Relaxed structures from a DFT study of Y in place of Hf at the 180° domain wall on (010) in polar orthorhombic (Pca21) HfO2

They can include metastable forms and reference structures, such as a clean host or a free molecule. Learned potentials proposed many of the starting structures, and made any amorphous part.

The defect with the wall at one place (Hf71O144Y, charge -1), relaxed in r2SCAN+rVV10:
216
Lattice="5.0433 5.2312 0 -5.0433 5.2312 0 -0.0006 0.0002 45.3435" pbc="T T T"
O -1.317 1.556 0.008
O 1.216 3.767 0.012
O -1.305 4.087 0.009
O 3.738 4.087 0.009
O -3.837 6.298 0.006
O 1.206 6.298 0.006
O -1.316 6.787 0.008
O 1.216 8.998 0.012
Hf 0.028 2.526 1.219
Hf -2.496 5.323 1.218
Hf 2.548 5.323 1.218
Hf 0.028 7.757 1.219
O 1.753 1.89 2.239
O -0.768 5.955 2.238
O 4.275 5.955 2.238
O 1.753 7.121 2.239
O -0.841 3.373 2.83
O -3.362 4.471 2.83
O 1.681 4.471 2.83
O -0.841 8.604 2.83
Hf -2.57 2.764 3.888
Hf 2.473 2.764 3.888
Hf -0.049 5.079 3.887
Hf -0.049 10.31 3.887
O -1.291 1.414 4.867
O -3.812 6.427 4.867
O 1.231 6.427 4.867
O -1.291 6.645 4.867
O 1.225 3.821 5.241
O -1.296 4.019 5.241
O 3.747 4.019 5.241
O 1.225 9.053 5.241
Hf -0.032 2.447 6.234
Hf -2.554 5.391 6.234
Hf 2.49 5.392 6.234
Hf -0.031 7.679 6.234
O 1.794 1.921 7.207
O -0.728 5.916 7.207
O 4.316 5.916 7.207
O 1.794 7.153 7.207
O -0.741 3.306 7.917
O -3.262 4.53 7.917
O 1.782 4.53 7.917
O -0.74 8.537 7.917
Hf -2.564 2.777 8.917
Hf 2.479 2.777 8.917
Hf -0.043 5.058 8.916
Hf -0.043 10.289 8.916
O -1.294 1.388 9.865
O -3.815 6.445 9.864
O 1.228 6.445 9.865
O -1.294 6.619 9.865
O 1.216 3.832 10.268
O -1.305 4.001 10.268
O 3.738 4 10.268
O 1.216 9.063 10.268
Hf -0.039 2.437 11.25
Hf -2.561 5.394 11.251
Hf 2.483 5.394 11.251
Hf -0.038 7.669 11.25
O 1.796 1.923 12.21
O -0.726 5.907 12.211
O 4.319 5.906 12.21
O 1.797 7.154 12.21
O -0.738 3.299 12.93
O -3.259 4.53 12.931
O 1.785 4.529 12.931
O -0.736 8.529 12.931
Hf -2.568 2.775 13.936
Hf 2.476 2.774 13.935
Hf -0.046 5.053 13.935
Hf -0.046 10.285 13.936
O -1.296 1.385 14.869
O -3.815 6.443 14.872
O 1.227 6.441 14.872
O -1.295 6.615 14.876
O 1.208 3.828 15.277
O -1.314 3.998 15.276
O 3.729 3.995 15.275
O 1.208 9.062 15.28
Hf -0.046 2.433 16.268
Hf -2.566 5.391 16.272
Hf 2.479 5.389 16.269
Hf -0.044 7.665 16.268
O 1.783 1.917 17.227
O -0.734 5.908 17.228
O 4.318 5.898 17.208
O 1.789 7.15 17.218
O -0.755 3.307 17.93
O -3.264 4.534 17.947
O 1.771 4.524 17.937
O -0.745 8.532 17.936
Hf -2.579 2.767 18.949
Hf 2.476 2.765 18.954
Hf -0.051 5.044 18.954
Hf -0.053 10.292 18.955
O -1.303 1.387 19.834
O -3.823 6.437 19.93
O 1.218 6.432 19.894
O -1.303 6.61 19.9
O 1.203 3.796 20.278
O -1.314 3.983 20.299
O 3.717 4.006 20.267
O 1.198 9.042 20.289
Hf -0.068 2.427 21.296
Hf -2.565 5.361 21.3
Hf 2.446 5.373 21.282
Hf -0.061 7.671 21.3
O 4.131 6 22.207
O -0.802 5.913 22.282
O 1.629 1.759 22.425
O 1.65 7.054 22.354
O -3.133 4.394 22.908
O 1.755 4.468 22.918
O -0.827 8.505 22.896
O -0.69 3.261 23.001
Y -4.945 5.228 23.941
Hf -2.476 2.686 23.976
Hf 2.552 2.724 23.998
Hf 0.042 5.139 23.96
O -1.248 6.674 25.146
O 1.229 3.761 25.188
O 3.732 4.113 25.212
O -1.268 4.156 25.2
O 1.244 6.393 25.159
O 1.296 8.918 25.237
O -1.317 1.49 25.303
O -3.748 6.518 25.369
Hf -0.064 2.734 26.409
Hf -2.606 5.138 26.407
Hf 2.451 5.166 26.38
Hf -0.104 7.957 26.369
O -4.355 4.543 27.439
O 0.711 4.541 27.441
O 3.223 3.346 27.456
O -1.802 3.366 27.474
O 0.739 7.128 28.035
O 0.704 1.917 28.112
O -1.785 5.999 28.053
O 3.243 5.978 28.075
Hf -0.04 0.173 29.072
Hf -0.035 5.404 29.06
Hf -2.562 7.717 29.075
Hf 2.486 7.708 29.065
O 1.224 3.845 30.09
O -1.294 4.048 30.091
O 3.744 4.045 30.093
O 1.223 9.069 30.082
O -1.327 1.425 30.472
O -3.845 6.455 30.48
O 1.193 6.457 30.458
O -1.324 6.657 30.461
Hf -0.048 2.796 31.414
Hf -2.569 5.084 31.414
Hf 2.47 5.089 31.415
Hf -0.049 8.027 31.413
O -1.869 3.328 32.431
O 3.173 3.329 32.43
O 0.652 4.55 32.432
O 0.654 9.778 32.431
O 0.636 1.944 33.144
O -1.881 5.936 33.14
O 3.16 5.933 33.144
O 0.641 7.173 33.138
Hf -0.054 0.183 34.097
Hf -0.054 5.415 34.098
Hf -2.576 7.693 34.096
Hf 2.468 7.692 34.097
O 1.214 3.852 35.091
O -1.307 4.024 35.091
O 3.736 4.023 35.091
O 1.214 9.082 35.091
O -1.325 1.411 35.493
O -3.846 6.463 35.492
O 1.196 6.464 35.491
O -1.325 6.642 35.491
Hf -0.052 2.795 36.433
Hf -2.574 5.077 36.433
Hf 2.47 5.078 36.433
Hf -0.052 8.026 36.433
O -1.874 3.326 37.442
O 3.169 3.326 37.442
O 0.648 4.546 37.442
O 0.648 9.777 37.442
O 0.63 1.939 38.151
O -1.892 5.932 38.151
O 3.152 5.932 38.151
O 0.63 7.17 38.151
Hf -0.067 0.175 39.116
Hf -0.067 5.407 39.116
Hf -2.588 7.694 39.115
Hf 2.455 7.694 39.115
O 1.201 3.834 40.119
O -1.32 4.033 40.119
O 3.723 4.033 40.119
O 1.201 9.066 40.119
O -1.334 1.429 40.491
O -3.855 6.438 40.491
O 1.188 6.438 40.491
O -1.334 6.66 40.491
Hf -0.049 2.775 41.463
Hf -2.571 5.09 41.462
Hf 2.472 5.09 41.462
Hf -0.049 8.006 41.463
O -1.772 3.389 42.533
O -4.293 4.475 42.533
O 0.75 4.475 42.533
O -1.772 8.62 42.533
O 0.665 1.897 43.118
O -1.856 5.966 43.117
O 3.187 5.966 43.117
O 0.665 7.129 43.118
Hf 2.391 2.531 44.13
Hf -0.132 5.328 44.13
Hf 4.911 5.328 44.129
Hf 2.391 7.762 44.13

The defect with the wall at one place (Hf71O144Y, charge -1), relaxed in r2SCAN+rVV10:
216
Lattice="5.0433 5.2312 0 -5.0433 5.2312 0 -0.0006 0.0002 45.3435" pbc="T T T"
O -1.313 1.556 0.007
O 1.224 3.767 0.013
O -1.297 4.088 0.012
O 3.746 4.088 0.012
O -3.834 6.299 0.006
O 1.209 6.299 0.006
O -1.313 6.787 0.007
O 1.224 8.998 0.013
Hf 0.03 2.529 1.217
Hf -2.492 5.325 1.217
Hf 2.551 5.325 1.218
Hf 0.03 7.76 1.217
O 1.756 1.893 2.239
O -0.766 5.959 2.239
O 4.278 5.959 2.239
O 1.756 7.124 2.239
O -0.838 3.376 2.831
O -3.36 4.476 2.831
O 1.684 4.476 2.831
O -0.838 8.608 2.831
Hf -2.569 2.769 3.886
Hf 2.474 2.769 3.886
Hf -0.048 5.083 3.886
Hf -0.048 10.314 3.886
O -1.291 1.418 4.868
O -3.813 6.432 4.868
O 1.231 6.432 4.868
O -1.291 6.65 4.868
O 1.226 3.826 5.242
O -1.296 4.024 5.242
O 3.748 4.024 5.241
O 1.226 9.058 5.241
Hf -0.033 2.453 6.233
Hf -2.554 5.397 6.233
Hf 2.489 5.397 6.233
Hf -0.033 7.684 6.233
O 1.791 1.927 7.207
O -0.73 5.923 7.207
O 4.313 5.923 7.207
O 1.792 7.158 7.207
O -0.743 3.312 7.918
O -3.265 4.537 7.918
O 1.779 4.537 7.918
O -0.743 8.543 7.918
Hf -2.568 2.785 8.916
Hf 2.475 2.784 8.916
Hf -0.046 5.065 8.916
Hf -0.046 10.296 8.915
O -1.3 1.395 9.866
O -3.821 6.453 9.865
O 1.222 6.453 9.866
O -1.3 6.627 9.866
O 1.212 3.84 10.269
O -1.31 4.009 10.269
O 3.734 4.008 10.269
O 1.212 9.071 10.269
Hf -0.045 2.446 11.249
Hf -2.567 5.402 11.249
Hf 2.477 5.402 11.25
Hf -0.045 7.677 11.249
O 1.79 1.932 12.21
O -0.732 5.916 12.211
O 4.313 5.915 12.21
O 1.79 7.163 12.21
O -0.745 3.307 12.932
O -3.267 4.541 12.932
O 1.777 4.54 12.932
O -0.744 8.537 12.933
Hf -2.578 2.786 13.935
Hf 2.466 2.784 13.935
Hf -0.056 5.062 13.935
Hf -0.056 10.294 13.935
O -1.308 1.393 14.868
O -3.828 6.455 14.87
O 1.214 6.454 14.871
O -1.307 6.623 14.874
O 1.198 3.841 15.279
O -1.324 4.007 15.278
O 3.719 4.004 15.278
O 1.198 9.074 15.281
Hf -0.057 2.443 16.266
Hf -2.578 5.403 16.269
Hf 2.468 5.402 16.266
Hf -0.056 7.675 16.266
O 1.782 1.936 17.215
O -0.74 5.915 17.223
O 4.314 5.905 17.203
O 1.784 7.166 17.212
O -0.762 3.313 17.936
O 1.762 4.54 17.942
O -0.753 8.537 17.943
O -3.278 4.548 17.95
Hf -2.603 2.788 18.949
Hf 2.453 2.784 18.953
Hf -0.07 5.053 18.954
Hf -0.077 10.297 18.956
O -1.336 1.385 19.817
O -3.848 6.466 19.89
O 1.193 6.463 19.877
O -1.329 6.61 19.887
O 1.186 3.838 20.292
O -1.336 3.98 20.3
O 3.697 3.994 20.279
O 1.181 9.083 20.31
Hf -0.078 2.426 21.272
Hf -2.575 5.398 21.283
Hf 2.441 5.407 21.275
Hf -0.072 7.668 21.286
O 4.228 5.937 22.122
O -0.716 5.867 22.211
O 1.726 1.874 22.293
O 1.748 7.15 22.264
O -0.809 8.456 22.943
O -0.681 3.249 23.021
O -3.11 4.497 22.971
O 1.794 4.534 22.986
Y -0.029 10.333 23.943
Hf -2.552 2.775 23.98
Hf 2.47 2.78 23.99
Hf -0.046 5.059 23.959
O -1.282 6.602 24.939
O 1.217 6.442 24.958
O -1.335 1.451 25.056
O -3.768 6.522 25.058
O 1.203 3.856 25.343
O -1.283 4.041 25.344
O 3.698 3.947 25.418
O 1.273 9.018 25.388
Hf -0.037 2.478 26.33
Hf -2.562 5.38 26.317
Hf 2.475 5.386 26.309
Hf -0.053 7.693 26.3
O -0.877 6.02 27.414
O 4.164 6.013 27.438
O 1.632 7.04 27.441
O 1.626 1.808 27.486
O -0.753 3.365 27.986
O -3.254 4.486 27.989
O 1.774 4.479 27.972
O -0.717 8.575 28.002
Hf -2.457 2.702 28.971
Hf 2.608 2.715 28.976
Hf -4.954 5.149 28.969
Hf 0.078 5.147 28.966
O 1.286 3.683 30.224
O -1.234 4.181 30.226
O 3.81 4.188 30.229
O 1.287 8.909 30.233
O -1.335 1.491 30.265
O -3.859 6.37 30.285
O 1.191 6.372 30.255
O -1.331 6.714 30.262
Hf -0.078 2.712 31.409
Hf -2.6 5.143 31.414
Hf 2.441 5.151 31.411
Hf -0.084 7.945 31.413
O -1.804 3.349 32.467
O -4.327 4.505 32.471
O 0.716 4.51 32.464
O -1.809 8.58 32.463
O 0.744 1.879 33.073
O -1.774 5.984 33.069
O 3.269 5.982 33.069
O 0.75 7.105 33.064
Hf -0.027 0.157 34.083
Hf -0.027 5.386 34.081
Hf -2.551 7.703 34.082
Hf 2.495 7.703 34.082
O 1.229 3.823 35.1
O -1.293 4.037 35.1
O 3.75 4.036 35.099
O 1.229 9.053 35.101
O -1.315 1.417 35.472
O -3.835 6.442 35.473
O 1.207 6.441 35.47
O -1.314 6.649 35.471
Hf -0.041 2.782 36.432
Hf -2.562 5.077 36.432
Hf 2.481 5.077 36.432
Hf -0.041 8.013 36.432
O -1.852 3.324 37.447
O 3.191 3.324 37.447
O 0.669 4.535 37.447
O 0.669 9.766 37.447
O 0.654 1.927 38.144
O -1.867 5.932 38.143
O 3.176 5.932 38.143
O 0.654 7.157 38.143
Hf -0.052 0.168 39.112
Hf -0.052 5.399 39.112
Hf -2.574 7.691 39.112
Hf 2.469 7.69 39.112
O 1.214 3.827 40.12
O -1.307 4.031 40.12
O 3.736 4.031 40.12
O 1.214 9.058 40.12
O -1.322 1.426 40.489
O -3.843 6.432 40.489
O 1.2 6.432 40.489
O -1.322 6.657 40.489
Hf -0.038 2.771 41.461
Hf -2.56 5.087 41.461
Hf 2.483 5.087 41.461
Hf -0.038 8.002 41.461
O -1.758 3.388 42.535
O -4.279 4.469 42.536
O 0.764 4.469 42.536
O -1.758 8.619 42.536
O 0.675 1.892 43.116
O -1.846 5.965 43.116
O 3.197 5.965 43.116
O 0.675 7.123 43.116
Hf 2.396 2.531 44.128
Hf -0.126 5.325 44.128
Hf 4.917 5.325 44.128
Hf 2.396 7.762 44.127
